Relaxed structures from a DFT study of the intrinsic stacking fault on (111) in a random zinc-blende Zn0.5Cd0.5Se alloy

They can include metastable forms and reference structures, such as a clean host or a free molecule. Learned potentials proposed many of the starting structures, and made any amorphous part.

The alloy (36 Cd, 72 Se and 36 Zn atoms), relaxed in r2SCAN:
144
Lattice="12.5066 -7.2207 0 0 14.4414 0 -2.0844 1.2035 20.44" pbc="T T T"
Cd 8.347 -4.79 0.379
Zn 10.488 -1.233 0.35
Cd 4.054 2.42 0.406
Cd 8.405 2.379 0.426
Zn 0.067 2.464 0.44
Cd 6.165 6.084 0.363
Cd 6.22 -1.271 0.478
Zn 2.089 -1.173 0.473
Zn 2.044 6.027 0.486
Cd 10.502 6.041 0.492
Zn 0.053 9.623 0.484
Zn 4.08 9.596 0.529
Se 10.397 -1.201 2.803
Se 2.112 -1.079 2.949
Se 0.143 2.336 2.932
Se -0.073 9.699 2.938
Se 8.194 -4.714 3.019
Se 2.217 5.901 2.961
Se 6.155 6.056 2.999
Se 4.228 9.516 2.996
Se 6.114 -1.279 3.126
Se 4.073 2.278 3.058
Se 8.451 2.539 3.067
Se 10.533 6.006 3.137
Cd 10.479 -3.638 3.764
Zn 0.072 -0.005 3.809
Zn 2.118 3.564 3.82
Cd 0.041 7.191 3.769
Zn 4.165 7.185 3.838
Cd 2.111 10.872 3.821
Zn 4.131 -0.04 3.901
Cd 8.316 0.023 3.873
Cd 6.186 3.593 3.907
Zn 10.494 3.642 3.895
Cd 8.318 7.254 3.902
Zn 6.153 10.804 3.884
Se 2.174 3.65 6.29
Se 4.232 7.156 6.318
Se 0.021 14.29 6.281
Se 10.438 -3.572 6.383
Se 4.288 -0.105 6.377
Se 10.551 3.562 6.377
Se -0.081 7.308 6.408
Se 6.104 10.778 6.366
Se 8.359 0.184 6.512
Se 6.101 3.529 6.538
Se 8.174 7.294 6.525
Se 2.107 10.951 6.46
Cd 8.262 -2.365 7.244
Cd 2.116 1.162 7.237
Zn 6.222 1.173 7.232
Zn 4.13 4.845 7.201
Cd 8.337 4.753 7.226
Cd 10.456 8.393 7.241
Zn 6.133 8.461 7.23
Zn 0.027 11.998 7.229
Zn 10.458 1.251 7.28
Cd 0.063 4.851 7.339
Cd 2.131 8.447 7.295
Zn 4.16 12.023 7.257
Se 6.193 1.168 9.677
Se 3.991 4.921 9.673
Se 6.117 8.59 9.703
Se 0.081 11.9 9.718
Se 4.047 11.953 9.738
Se 10.621 1.129 9.757
Se 8.325 4.819 9.848
Se 10.545 -5.928 9.869
Se 8.51 -2.284 9.875
Se 1.899 1.081 9.883
Se 2.132 8.414 9.941
Se 0.088 4.818 9.981
Cd 8.394 2.297 10.594
Cd 4.062 2.436 10.564
Cd 6.162 6.106 10.624
Zn 0.08 9.581 10.615
Zn 2.041 13.139 10.572
Cd 8.33 -4.776 10.71
Cd 6.203 -1.273 10.671
Zn 10.56 -1.184 10.67
Zn 0.008 2.455 10.725
Cd 10.513 6.012 10.682
Zn 2.084 6.077 10.72
Zn 4.13 9.656 10.695
Se 2.043 13.049 13.039
Se 10.58 -1.237 13.145
Se 0.125 9.53 13.093
Se 8.317 2.341 13.223
Se 4.111 2.419 13.193
Se -0.121 2.496 13.178
Se 2.176 6.172 13.19
Se 4.229 9.631 13.2
Se 6.23 -1.403 13.302
Se 10.258 6.085 13.303
Se 6.241 6.205 13.278
Se 8.349 -4.768 13.361
Zn 2.125 10.741 13.904
Zn 10.406 -3.545 14.046
Cd 0.01 -0.006 14.022
Cd 10.504 3.56 14.026
Zn 0.071 7.202 13.963
Cd 4.097 -0.061 14.08
Cd 8.385 -0.124 14.124
Cd 2.019 3.706 14.143
Cd 6.232 3.686 14.104
Zn 4.193 7.308 14.074
Zn 8.285 7.323 14.096
Zn 6.262 10.74 14.132
Se -0.004 7.095 16.441
Se 2.088 10.814 16.363
Se 10.423 -3.418 16.531
Se 8.284 7.293 16.549
Se 10.473 3.569 16.648
Se 4.288 7.136 16.559
Se 6.373 10.747 16.61
Se 0.144 0.104 16.652
Se 4.12 0.14 16.724
Se 6.107 3.512 16.741
Se 8.178 -0.09 16.755
Se 2.04 3.662 16.792
Cd 8.297 4.809 17.43
Zn -0.037 4.853 17.447
Cd 2.097 8.385 17.392
Zn 6.265 8.398 17.39
Cd 4.186 12.023 17.398
Cd 10.446 -5.902 17.452
Zn 8.353 -2.438 17.484
Cd 10.42 1.094 17.546
Zn 6.197 1.17 17.529
Zn 2.092 1.292 17.524
Zn 4.136 4.809 17.468
Cd 0.083 12.066 17.574
Se 4.157 4.798 19.924
Se -0.132 4.963 19.941
Se 6.287 8.393 19.856
Se 8.479 -2.381 19.976
Se 1.981 1.137 19.971
Se 6.348 1.074 19.988
Se 1.868 8.516 20.042
Se 3.976 11.897 20.03
Se -1.938 1.327 20.103
Se 8.522 4.769 20.053
Se -2.058 8.449 20.196
Se -0.001 12.068 20.23

The alloy (36 Cd, 72 Se and 36 Zn atoms), relaxed in r2SCAN:
144
Lattice="12.5066 -7.2207 0 0 14.4414 0 0 -2.4069 20.4331" pbc="T T T"
Zn 0.098 2.424 0.345
Cd 10.507 -1.284 0.408
Cd 8.213 2.439 0.38
Zn 4.11 2.466 0.419
Zn 2.147 5.984 0.441
Zn 6.183 6.008 0.442
Cd 10.393 6.108 0.43
Zn 2.173 -1.16 0.496
Cd 6.156 -1.229 0.456
Cd 8.334 9.523 0.46
Cd 0.135 9.606 0.528
Zn 4.176 9.622 0.516
Se 12.502 -4.763 2.795
Se 4.292 2.318 2.913
Se 6.332 5.919 2.928
Se 2.026 6.082 2.9
Se 2.232 -1.283 2.979
Se 8.219 2.439 3.016
Se 4.199 9.736 2.981
Se 8.212 -4.888 3.111
Se 6.161 -1.333 3.098
Se 10.545 -1.073 3.051
Se 10.27 6.146 3.062
Se 0.127 9.602 3.171
Cd 0.065 0.013 3.745
Zn 4.204 -0.02 3.814
Cd 2.145 3.6 3.791
Zn 6.235 3.597 3.814
Cd 4.211 7.233 3.81
Zn 2.165 10.813 3.848
Zn 6.225 -3.659 3.905
Cd 10.404 -3.579 3.881
Cd 8.286 -0.022 3.919
Cd 10.4 3.643 3.866
Zn 0.088 7.232 3.893
Zn 8.224 7.208 3.9
Se 4.262 0.056 6.286
Se 6.31 3.558 6.301
Se 2.111 10.681 6.312
Se 6.378 -3.716 6.382
Se 0.013 0.047 6.372
Se 2.004 3.702 6.421
Se 0.135 7.163 6.377
Se 8.178 7.172 6.374
Se 10.443 -3.427 6.518
Se 8.195 -0.078 6.547
Se 10.256 3.684 6.502
Se 4.191 7.338 6.45
Cd 10.345 -5.978 7.249
Cd 4.211 -2.434 7.235
Zn 8.309 -2.435 7.238
Zn 6.221 1.247 7.189
Cd 10.433 1.151 7.223
Zn 8.219 4.848 7.219
Zn 2.113 8.382 7.235
Cd 0.023 12.011 7.23
Cd 2.142 1.239 7.339
Cd 4.217 4.841 7.301
Zn 0.033 4.861 7.293
Zn 6.235 8.416 7.261
Se 8.278 -2.44 9.682
Se 6.079 1.318 9.663
Se 8.203 4.981 9.695
Se 2.159 8.289 9.725
Se 6.123 8.345 9.739
Se 10.414 1.214 9.847
Se 0.191 4.741 9.77
Se 10.59 -5.892 9.882
Se 3.985 -2.526 9.884
Se 4.209 4.809 9.942
Se 0.117 12.129 9.859
Se 2.165 1.211 9.978
Cd 10.472 -1.304 10.609
Cd 6.148 -1.167 10.56
Cd 8.25 2.499 10.622
Zn 2.158 5.972 10.628
Zn 4.119 9.53 10.577
Cd 8.28 -4.882 10.67
Zn 2.089 -1.154 10.714
Zn 0.134 2.428 10.683
Zn 4.167 2.466 10.702
Zn 6.212 6.045 10.683
Cd 10.413 6.056 10.715
Cd 0.089 9.633 10.688
Se 4.118 9.425 13.046
Se 2.2 5.915 13.108
Se 10.39 -1.265 13.239
Se 6.207 -1.2 13.189
Se 1.962 -1.11 13.166
Se 0.159 2.378 13.161
Se 4.262 2.554 13.167
Se 6.31 6.013 13.182
Se 8.298 -5.021 13.3
Se 12.341 2.49 13.312
Se 8.331 2.596 13.277
Se 10.44 6.065 13.367
Zn 4.211 7.112 13.909
Zn 2.173 3.582 13.972
Zn 6.271 3.691 14.05
Cd 0.071 7.184 14.027
Cd 2.1 10.838 14.022
Zn 12.5 -7.153 14.06
Cd 6.164 -3.677 14.084
Cd 10.452 -3.741 14.114
Cd 4.111 0.09 14.115
Cd 8.305 0.088 14.128
Zn 10.365 3.719 14.118
Zn 8.339 7.116 14.116
Se 4.191 7.163 16.371
Se 0.02 0.193 16.546
Se 2.132 3.469 16.452
Se 6.346 3.518 16.528
Se 10.347 3.694 16.577
Se 8.436 7.108 16.588
Se 10.223 -3.72 16.747
Se 6.169 -3.475 16.728
Se 0.021 7.206 16.651
Se 2.237 10.966 16.651
Se 8.154 -0.074 16.766
Se 4.13 0.051 16.76
Zn 10.413 -6.086 17.441
Cd 12.498 -2.535 17.403
Zn 8.292 4.768 17.392
Cd 6.274 8.407 17.399
Zn 8.243 -2.431 17.507
Zn 2.082 1.228 17.48
Zn 6.176 1.229 17.49
Cd 10.35 1.21 17.472
Cd 4.207 4.762 17.493
Cd 2.183 8.465 17.489
Cd 0.02 12.146 17.468
Zn 4.171 -2.285 17.559
Se 10.53 -6.187 19.912
Se 8.157 4.685 19.861
Se 8.331 -2.464 19.955
Se 4.064 -2.265 20.024
Se 2.099 1.252 19.99
Se 6.053 1.308 19.964
Se 0.19 4.74 20.028
Se 6.15 8.316 20.035
Se 0.155 -2.358 20.122
Se 10.469 1.188 20.098
Se 2.263 8.535 20.131
Se 4.155 4.843 20.16

The alloy (36 Cd, 72 Se and 36 Zn atoms), relaxed in r2SCAN:
144
Lattice="12.5066 -7.2207 0 0 14.4414 0 2.0844 1.2035 20.4307" pbc="T T T"
Cd 12.514 -4.73 0.402
Zn 4.222 2.464 0.412
Zn 2.188 5.99 0.4
Zn 6.221 6.054 0.447
Cd 10.295 6.091 0.402
Zn 8.267 9.581 0.436
Cd 10.371 -1.326 0.463
Cd 2.218 -1.206 0.495
Zn 6.25 -1.186 0.452
Cd 8.206 2.371 0.45
Cd 0.118 9.589 0.48
Zn 4.232 9.608 0.493
Se 2.1 6.015 2.842
Se 6.277 -1.086 2.93
Se 4.31 2.323 2.911
Se 6.398 5.913 2.93
Se 8.413 9.514 2.926
Se 4.106 9.692 2.941
Se 12.364 -4.688 3.035
Se 10.315 6.063 3.034
Se 10.278 -1.287 3.115
Se 8.236 2.266 3.094
Se 12.643 2.534 3.114
Se 2.214 13.214 3.142
Zn 4.248 -0.012 3.815
Cd 2.16 3.572 3.783
Zn 6.276 3.572 3.803
Cd 4.244 7.197 3.795
Zn 8.328 7.205 3.838
Cd 6.304 10.862 3.793
Zn 10.31 -3.637 3.886
Zn 8.294 -0.057 3.904
Cd 12.492 0.002 3.868
Cd 10.359 3.589 3.904
Cd 12.503 7.261 3.869
Zn 2.178 10.86 3.924
Se 4.197 -0.15 6.286
Se 6.337 3.66 6.278
Se 8.393 7.169 6.316
Se 10.267 -3.664 6.364
Se 8.456 -0.107 6.377
Se 2.103 3.638 6.398
Se 4.089 7.31 6.426
Se 2.22 10.783 6.399
Se 6.278 10.954 6.438
Se 12.528 0.177 6.512
Se 10.272 3.533 6.539
Se 12.347 7.295 6.502
Cd 12.43 -2.372 7.246
Cd 6.289 1.174 7.234
Zn 10.393 1.174 7.223
Cd 12.506 4.762 7.226
Zn 8.296 4.851 7.186
Zn 10.309 8.458 7.22
Zn 4.205 12 7.235
Zn 8.323 -2.419 7.254
Cd 2.117 1.159 7.252
Cd 4.23 4.851 7.348
Zn 2.116 8.469 7.292
Cd 6.297 8.46 7.3
Se 8.207 -2.487 9.732
Se 10.359 1.169 9.667
Se 8.156 4.925 9.661
Se 10.292 8.591 9.694
Se 4.242 11.902 9.726
Se 2.277 8.352 9.771
Se 12.681 -2.288 9.878
Se 6.063 1.084 9.882
Se 2.202 1.287 9.878
Se 12.499 4.827 9.851
Se 6.289 8.419 9.942
Se 4.25 4.82 9.987
Zn 6.203 -1.302 10.572
Cd 12.552 2.303 10.593
Cd 8.23 2.44 10.552
Cd 10.328 6.107 10.614
Zn 4.243 9.586 10.635
Cd 12.499 -4.777 10.726
Cd 10.369 -1.274 10.652
Zn 4.171 2.456 10.726
Zn 2.218 6.04 10.684
Zn 6.25 6.079 10.711
Zn 8.296 9.654 10.671
Cd 2.173 13.235 10.716
Se 6.196 -1.403 13.04
Se 4.293 9.539 13.118
Se 8.29 2.404 13.179
Se 12.47 2.351 13.222
Se 4.042 2.511 13.18
Se 2.244 5.998 13.162
Se 6.346 6.174 13.178
Se 8.397 9.619 13.167
Se 10.397 -1.407 13.281
Se 10.412 6.203 13.268
Se 1.925 13.327 13.341
Se 12.523 -4.763 13.378
Zn 6.317 10.731 13.914
Cd 4.196 0.022 14.043
Zn 4.253 7.206 13.978
Cd 2.147 10.788 14.028
Zn 10.41 -3.709 14.098
Cd 8.258 -0.081 14.056
Cd 12.539 -0.116 14.114
Zn 2.071 3.694 14.074
Cd 6.204 3.703 14.112
Cd 10.385 3.694 14.119
Zn 8.364 7.303 14.057
Zn 12.436 7.328 14.122
Se 6.334 10.79 16.376
Se 4.203 7.097 16.459
Se 8.449 7.132 16.538
Se 10.48 -3.708 16.566
Se 2.084 3.836 16.562
Se 12.396 7.303 16.581
Se 12.304 -0.091 16.744
Se 8.265 0.105 16.696
Se 4.342 0.162 16.674
Se 2.087 10.797 16.654
Se 10.235 3.523 16.754
Se 6.236 3.664 16.757
Zn 12.437 -2.462 17.418
Cd 2.08 1.323 17.403
Zn 10.367 8.421 17.423
Cd 4.27 12.068 17.389
Cd 8.375 -2.407 17.532
Zn 10.31 1.169 17.496
Zn 4.186 4.844 17.46
Zn 8.281 4.842 17.498
Cd 12.42 4.815 17.47
Cd 2.066 8.289 17.471
Cd 6.299 8.377 17.463
Zn 6.32 1.329 17.559
Se 12.33 -2.563 19.883
Se 10.214 8.5 19.911
Se 10.315 1.108 19.952
Se 2.124 1.187 20.038
Se 6.41 1.33 20.023
Se 4.304 4.878 19.956
Se 8.223 4.961 19.976
Se 4.378 11.969 20.02
Se 12.504 4.77 20.096
Se 2.196 8.269 20.105
Se 6.279 8.461 20.127
Se 8.328 -2.389 20.193

The alloy (36 Cd, 72 Se and 36 Zn atoms), relaxed in r2SCAN:
144
Lattice="12.5066 -7.2207 0 0 14.4414 0 0 -2.4069 20.4295" pbc="T T T"
Cd 10.368 -5.971 0.432
Cd 8.328 -2.451 0.367
Zn 2.152 1.237 0.387
Cd 6.154 1.237 0.399
Zn 0.102 4.81 0.397
Zn 4.122 4.818 0.393
Cd 8.211 4.924 0.444
Zn 6.199 8.431 0.445
Zn 4.163 -2.452 0.55
Cd 10.517 1.144 0.486
Zn 2.159 8.372 0.503
Cd 0.135 12.036 0.457
Se 2.245 1.136 2.856
Se 4.295 4.772 2.869
Se 0.01 4.911 2.868
Se 6.351 8.499 2.922
Se 8.19 -2.473 3.003
Se 4.19 -2.432 3.048
Se 6.147 1.292 3.044
Se 2.014 8.455 2.962
Se 10.283 -6.107 3.072
Se 10.52 1.097 3.13
Se 8.193 4.897 3.085
Se 0.154 11.92 3.088
Zn 6.224 -3.653 3.843
Cd 0.062 0.004 3.788
Zn 4.204 -0.035 3.81
Cd 2.118 3.605 3.788
Cd 4.202 7.239 3.801
Zn 2.168 10.759 3.846
Cd 10.415 -3.578 3.875
Cd 8.259 -0.016 3.915
Zn 6.23 3.619 3.861
Cd 10.384 3.635 3.876
Zn 0.08 7.189 3.853
Zn 8.233 7.231 3.901
Se 6.381 -3.73 6.334
Se 4.265 0.016 6.288
Se 6.322 3.547 6.338
Se 0.142 7.145 6.348
Se 2.102 10.63 6.31
Se 0.019 0.047 6.411
Se 2.009 3.692 6.422
Se 8.192 7.189 6.378
Se 4.198 7.322 6.445
Se 10.447 -3.404 6.512
Se 8.182 -0.08 6.545
Se 10.254 3.692 6.511
Cd 4.207 -2.479 7.223
Zn 8.295 -2.438 7.218
Cd 10.437 1.144 7.183
Zn 6.208 1.229 7.204
Zn 8.224 4.864 7.231
Zn 2.115 8.344 7.244
Cd 0.035 11.998 7.226
Cd 10.353 -5.952 7.251
Cd 2.165 1.23 7.345
Cd 4.219 4.831 7.312
Zn 0.043 4.856 7.295
Zn 6.235 8.415 7.252
Se 8.268 -2.445 9.663
Se 6.074 1.309 9.675
Se 8.207 4.989 9.7
Se 2.155 8.275 9.732
Se 6.119 8.345 9.73
Se 10.415 1.211 9.813
Se 0.197 4.739 9.769
Se 10.594 -5.888 9.884
Se 3.98 -2.539 9.873
Se 0.119 12.118 9.861
Se 2.172 1.206 9.985
Se 4.21 4.802 9.956
Cd 10.467 -1.306 10.573
Cd 6.139 -1.18 10.558
Cd 8.256 2.497 10.6
Zn 2.159 5.964 10.645
Zn 4.115 9.522 10.575
Cd 8.278 -4.883 10.659
Zn 2.089 -1.162 10.715
Zn 0.14 2.427 10.68
Zn 4.169 2.461 10.725
Zn 6.214 6.049 10.684
Cd 10.422 6.058 10.716
Cd 0.081 9.622 10.689
Se 4.117 9.429 13.044
Se 2.2 5.918 13.125
Se 10.395 -1.251 13.203
Se 6.197 -1.199 13.185
Se 1.961 -1.113 13.169
Se 0.164 2.385 13.157
Se 4.264 2.551 13.191
Se 6.319 6.026 13.182
Se 8.305 -5.003 13.288
Se 12.331 2.489 13.313
Se 8.329 2.608 13.254
Se 10.438 6.074 13.369
Zn 4.218 7.117 13.907
Zn 2.172 3.583 13.987
Zn 6.278 3.705 14.049
Cd 0.063 7.185 14.041
Cd 2.093 10.833 14.023
Zn 12.499 -7.144 14.051
Cd 6.167 -3.676 14.079
Cd 10.459 -3.718 14.094
Cd 4.105 0.081 14.141
Cd 8.309 0.095 14.082
Zn 10.355 3.725 14.115
Zn 8.344 7.142 14.119
Se 4.213 7.162 16.367
Se 0.015 0.21 16.535
Se 2.124 3.459 16.469
Se 6.366 3.537 16.526
Se 10.324 3.706 16.575
Se 8.449 7.168 16.594
Se 10.241 -3.667 16.723
Se 6.194 -3.48 16.723
Se 8.162 -0.059 16.716
Se 12.505 -0.011 16.667
Se 2.218 10.939 16.654
Se 4.126 0.009 16.789
Zn 10.435 -6.019 17.434
Zn 6.186 1.225 17.434
Zn 8.296 4.832 17.388
Cd 6.269 8.418 17.441
Cd 0.001 12.159 17.424
Zn 8.259 -2.395 17.483
Zn 2.081 1.209 17.487
Cd 10.329 1.226 17.486
Cd 0.004 4.698 17.451
Cd 4.207 4.756 17.47
Cd 2.187 8.434 17.475
Zn 4.178 -2.352 17.563
Se 10.584 -5.922 19.903
Se 8.326 -2.371 19.929
Se 6.091 1.299 19.886
Se 8.181 4.956 19.858
Se 4.046 -2.544 20.019
Se 2.107 1.198 19.994
Se 0.109 -2.306 20.067
Se 10.407 1.255 20.114
Se 0.205 4.74 20.084
Se 4.176 4.79 20.135
Se 2.26 8.285 20.113
Se 6.104 8.349 20.083

The alloy (36 Cd, 72 Se and 36 Zn atoms), relaxed in r2SCAN:
144
Lattice="12.5066 -7.2207 0 0 14.4414 0 2.0844 1.2035 20.4344" pbc="T T T"
Cd 8.364 -2.43 0.407
Cd 10.469 1.144 0.415
Zn 2.145 1.227 0.391
Zn 0.063 4.755 0.428
Zn 4.127 4.803 0.372
Cd 8.223 4.906 0.428
Zn 6.211 8.398 0.424
Cd 10.371 8.484 0.42
Cd 6.175 1.212 0.503
Zn 2.18 8.391 0.481
Cd 0.14 12.03 0.52
Zn 4.137 12.005 0.465
Se 4.307 4.717 2.843
Se 12.376 -2.521 2.905
Se 2.239 1.102 2.861
Se 6.393 8.382 2.892
Se 2.103 8.539 2.933
Se 4.089 12.085 2.935
Se 10.258 1.13 3.045
Se 8.438 -2.318 3.052
Se 8.211 4.904 3.068
Se 10.28 8.497 3.064
Se 6.269 1.177 3.167
Se 12.614 4.73 3.159
Cd 2.112 3.578 3.739
Zn 4.2 -0.051 3.816
Cd 12.497 -0.018 3.832
Zn 6.266 3.586 3.848
Cd 4.213 7.188 3.778
Cd 12.511 7.29 3.83
Cd 6.259 10.852 3.813
Zn 10.358 -3.607 3.88
Zn 8.309 -0.031 3.937
Cd 10.346 3.604 3.906
Zn 8.326 7.228 3.883
Zn 2.173 10.825 3.879
Se 4.147 -0.191 6.286
Se 6.344 3.642 6.317
Se 10.298 -3.637 6.363
Se 8.461 -0.107 6.404
Se 2.095 3.648 6.362
Se 8.415 7.167 6.353
Se 4.098 7.3 6.416
Se 2.226 10.761 6.365
Se 12.532 0.196 6.481
Se 10.268 3.538 6.543
Se 12.35 7.319 6.468
Se 6.273 10.941 6.459
Cd 6.253 1.135 7.218
Zn 10.399 1.182 7.228
Zn 8.299 4.847 7.219
Cd 12.518 4.776 7.166
Zn 10.327 8.485 7.222
Zn 8.329 -2.425 7.251
Cd 12.45 -2.34 7.254
Cd 2.106 1.181 7.25
Cd 4.223 4.841 7.341
Cd 6.3 8.445 7.315
Zn 2.124 8.459 7.279
Zn 4.192 11.97 7.251
Se 8.211 -2.491 9.732
Se 10.369 1.174 9.67
Se 8.162 4.921 9.687
Se 10.298 8.602 9.693
Se 4.241 11.891 9.737
Se 12.504 4.838 9.8
Se 2.285 8.351 9.759
Se 12.686 -2.275 9.882
Se 6.06 1.071 9.872
Se 2.203 1.294 9.874
Se 4.253 4.818 9.982
Se 6.297 8.413 9.958
Zn 6.205 -1.31 10.575
Cd 12.566 2.323 10.567
Cd 8.225 2.426 10.552
Cd 10.344 6.112 10.601
Zn 4.245 9.576 10.644
Cd 12.502 -4.766 10.721
Cd 10.368 -1.268 10.655
Zn 4.178 2.454 10.72
Zn 2.227 6.044 10.684
Zn 6.251 6.072 10.726
Zn 8.303 9.656 10.685
Cd 2.168 13.235 10.697
Se 6.198 -1.407 13.043
Se 4.288 9.527 13.128
Se 8.279 2.406 13.182
Se 12.477 2.363 13.195
Se 4.048 2.499 13.171
Se 2.248 5.995 13.159
Se 6.344 6.163 13.195
Se 8.404 9.629 13.183
Se 10.395 -1.393 13.284
Se 10.415 6.219 13.254
Se 1.914 13.313 13.32
Se 12.522 -4.756 13.371
Zn 6.308 10.725 13.913
Cd 4.18 0.004 14.024
Zn 4.252 7.195 13.995
Cd 2.147 10.783 14.045
Zn 10.424 -3.689 14.115
Cd 8.251 -0.074 14.071
Cd 12.546 -0.101 14.092
Zn 2.079 3.686 14.052
Cd 6.193 3.692 14.142
Cd 10.389 3.705 14.076
Zn 8.363 7.308 14.055
Zn 12.445 7.335 14.109
Se 6.31 10.781 16.375
Se 2.1 3.815 16.535
Se 4.199 7.071 16.481
Se 8.455 7.137 16.533
Se 10.526 -3.665 16.588
Se 12.416 7.318 16.567
Se 12.329 -0.048 16.721
Se 4.307 0.122 16.655
Se 8.267 0.119 16.713
Se 10.252 3.552 16.71
Se 2.079 10.791 16.67
Se 6.211 3.632 16.79
Zn 12.512 -2.407 17.404
Cd 2.086 1.325 17.44
Zn 10.388 8.438 17.381
Cd 4.257 12.05 17.436
Cd 8.365 -2.412 17.483
Zn 10.327 1.209 17.454
Zn 4.159 4.82 17.496
Zn 8.278 4.822 17.453
Cd 12.424 4.84 17.472
Cd 2.089 8.293 17.516
Cd 6.293 8.365 17.453
Zn 6.271 1.277 17.561
Se 10.283 8.551 19.848
Se 12.653 -2.317 19.867
Se 10.373 1.226 19.894
Se 8.183 4.869 19.911
Se 6.147 1.097 20.014
Se 4.179 4.801 20.006
Se 2.189 1.289 20.085
Se 12.513 4.874 20.098
Se 6.262 8.388 20.118
Se 4.32 11.902 20.073
Se 8.217 11.961 20.13
Se 2.283 8.324 20.158

The alloy (36 Cd, 72 Se and 36 Zn atoms), relaxed in r2SCAN:
144
Lattice="12.5066 -7.2207 0 0 14.4414 0 -2.0844 1.2035 20.4298" pbc="T T T"
Cd 10.418 -5.99 0.389
Cd 8.321 -2.456 0.421
Cd 6.145 1.221 0.37
Cd 10.501 1.191 0.415
Zn 0.125 4.756 0.394
Zn 4.077 4.837 0.403
Zn 6.153 8.428 0.444
Zn 2.122 1.234 0.49
Cd 8.267 4.885 0.476
Zn 2.202 8.354 0.493
Cd 0.097 12.049 0.469
Zn 4.171 12.017 0.477
Se 4.269 -2.318 2.942
Se 0.14 4.698 2.86
Se 4.05 4.88 2.887
Se 6.133 8.479 2.927
Se 6.098 1.144 3.006
Se 2.108 1.175 3.007
Se 10.55 8.29 3.022
Se 2.227 8.382 2.951
Se 8.223 -2.5 3.068
Se 10.436 1.32 3.05
Se 8.417 4.723 3.115
Se -0.074 12.071 3.099
Cd 10.472 -3.656 3.812
Zn 0.075 -0.038 3.846
Zn 2.133 3.564 3.769
Cd 0.052 7.166 3.811
Zn 4.194 7.193 3.79
Zn 6.164 10.808 3.831
Zn 4.135 -0.025 3.852
Cd 8.304 0.019 3.905
Cd 6.145 3.616 3.88
Zn 10.472 3.614 3.936
Cd 8.283 7.252 3.875
Cd 2.139 10.859 3.853
Se 4.295 -0.115 6.34
Se 2.196 3.637 6.251
Se 4.263 7.144 6.281
Se 6.102 10.782 6.326
Se 0.018 14.271 6.315
Se 10.445 -3.567 6.428
Se 10.546 3.555 6.413
Se -0.067 7.297 6.447
Se 8.353 0.196 6.539
Se 6.093 3.532 6.515
Se 8.173 7.314 6.502
Se 2.114 10.934 6.489
Cd 8.251 -2.362 7.242
Cd 2.128 1.154 7.221
Zn 6.207 1.179 7.223
Zn 4.132 4.844 7.189
Cd 8.322 4.771 7.202
Zn 6.138 8.474 7.215
Zn 4.166 12.024 7.247
Zn 10.463 1.243 7.304
Cd 0.097 4.831 7.345
Cd 2.165 8.421 7.294
Cd 10.456 8.39 7.254
Zn 0.03 11.981 7.257
Se 6.182 1.178 9.667
Se 3.986 4.928 9.66
Se 6.118 8.603 9.686
Se 0.075 11.896 9.744
Se 4.052 11.962 9.729
Se 10.619 1.131 9.778
Se 8.319 4.83 9.828
Se 10.538 -5.934 9.882
Se 8.504 -2.276 9.876
Se 1.896 1.08 9.87
Se 2.135 8.414 9.944
Se 0.091 4.815 9.986
Cd 8.383 2.31 10.581
Cd 4.052 2.443 10.555
Cd 6.159 6.117 10.603
Zn 0.083 9.576 10.635
Zn 2.044 13.139 10.568
Cd 8.327 -4.768 10.712
Cd 6.2 -1.259 10.671
Zn 10.561 -1.186 10.672
Zn 0.006 2.451 10.723
Cd 10.5 6.008 10.703
Zn 2.084 6.078 10.725
Zn 4.132 9.665 10.684
Se 2.043 13.041 13.036
Se 10.585 -1.227 13.149
Se 0.126 9.523 13.116
Se 4.11 2.41 13.181
Se 8.307 2.362 13.211
Se -0.12 2.498 13.176
Se 2.183 6.165 13.193
Se 4.238 9.636 13.186
Se 6.224 -1.391 13.301
Se 10.243 6.093 13.326
Se 6.245 6.217 13.256
Se 8.352 -4.752 13.363
Zn 2.136 10.733 13.905
Zn 10.414 -3.532 14.048
Cd 0.013 -0.006 14.006
Cd 10.497 3.562 14.034
Zn 0.083 7.191 13.984
Cd 4.084 -0.063 14.088
Cd 8.382 -0.105 14.101
Cd 2.026 3.696 14.142
Cd 6.214 3.704 14.089
Zn 4.201 7.314 14.057
Zn 8.267 7.346 14.111
Zn 6.261 10.751 14.127
Se 2.119 10.791 16.364
Se 10.43 -3.395 16.531
Se 0.023 7.063 16.467
Se 4.296 7.145 16.536
Se 6.366 -3.67 16.605
Se 0.143 0.095 16.636
Se 8.235 7.341 16.569
Se 8.16 -0.052 16.731
Se 4.096 0.138 16.732
Se 6.059 3.549 16.724
Se 10.434 3.574 16.66
Se 2.052 3.633 16.791
Cd 10.444 -5.894 17.393
Cd 4.19 -2.41 17.432
Zn 8.343 -2.403 17.444
Cd 8.252 4.841 17.39
Cd 2.119 8.367 17.411
Zn 6.209 8.445 17.437
Cd 10.428 1.078 17.504
Zn 6.17 1.207 17.482
Zn -0.003 4.807 17.479
Zn 4.101 4.847 17.484
Cd 0.088 12.045 17.502
Zn 2.073 1.278 17.561
Se 8.488 -2.309 19.912
Se 6.236 1.219 19.927
Se 4.001 4.927 19.947
Se 6.093 8.555 19.918
Se 1.922 1.097 20.014
Se -1.939 1.294 20.032
Se 0.031 4.773 19.984
Se 8.34 4.881 20.009
Se -1.88 8.33 20.142
Se 2.092 8.388 20.067
Se 0.151 11.9 20.142
Se 4.03 11.956 20.073
